Relaxed structures: Fm-3m Al(111) on P6222 NbSi2(0001)

3 cells of Al(111) on 1 of NbSi2(0001), with [11-2] along [11-20]; the film is strained by −1.8% and −1.8% in the plane and +1.6% along its normal. The learned potential PET-MAD placed the film on the substrate, for up to three pairs of terminations. DFT then relaxed up to 6 Å on each side of the interface, with the rest of the substrate held and the rest of the film rigid, and the same atoms of each slab alone.

The interface (Al18Nb6Si12), relaxed in r2SCAN+rVV10:
36
Lattice="4.7846 0 0 -2.3923 4.1436 0 0 0 38.4" pbc="T T F"
Si -0.061 1.371 6.818
Si 2.446 2.779 6.815
Nb 2.393 0.003 6.878
Si 3.638 0.658 8.999
Nb 1.192 2.074 9.014
Si -1.254 3.492 8.995
Si 1.147 0.657 11.182
Nb -1.196 2.074 11.18
Si 1.248 3.491 11.185
Nb 2.394 0.005 13.374
Si 0.003 1.322 13.373
Si 2.393 2.834 13.375
Si 3.659 0.667 15.557
Nb 1.202 2.08 15.566
Si -1.26 3.489 15.558
Nb -1.19 2.081 17.71
Si 1.195 0.677 17.794
Si 1.177 3.483 17.789
Al 2.772 0.703 20.001
Al 0.379 2.066 19.998
Al 2.764 3.441 20.006
Al 1.985 2.066 22.336
Al 4.374 0.686 22.357
Al -0.416 3.442 22.358
Al 1.158 0.65 24.721
Al 3.55 2.031 24.721
Al 1.158 3.413 24.721
Al 2.752 0.65 27.055
Al 0.36 2.031 27.055
Al 2.753 3.413 27.055
Al 4.353 0.645 29.383
Al 1.96 2.026 29.383
Al -0.432 3.408 29.383
Al 1.164 0.639 31.728
Al 3.556 2.02 31.728
Al 1.164 3.401 31.728

The strained slab of Fm-3m Al(111) alone (Al18), relaxed in r2SCAN+rVV10:
18
Lattice="4.7846 0 0 -2.3923 4.1436 0 0 0 25.6" pbc="T T F"
Al 2.778 0.688 6.96
Al 0.386 2.069 6.96
Al 2.778 3.451 6.96
Al 4.377 0.686 9.305
Al 1.985 2.067 9.305
Al -0.407 3.448 9.305
Al 1.185 0.687 11.633
Al 3.578 2.068 11.633
Al 1.185 3.45 11.633
Al 2.78 0.687 13.967
Al 0.388 2.068 13.967
Al 2.78 3.45 13.967
Al 4.38 0.682 16.295
Al 1.988 2.063 16.295
Al -0.404 3.445 16.295
Al 1.192 0.676 18.64
Al 3.584 2.057 18.64
Al 1.192 3.438 18.64
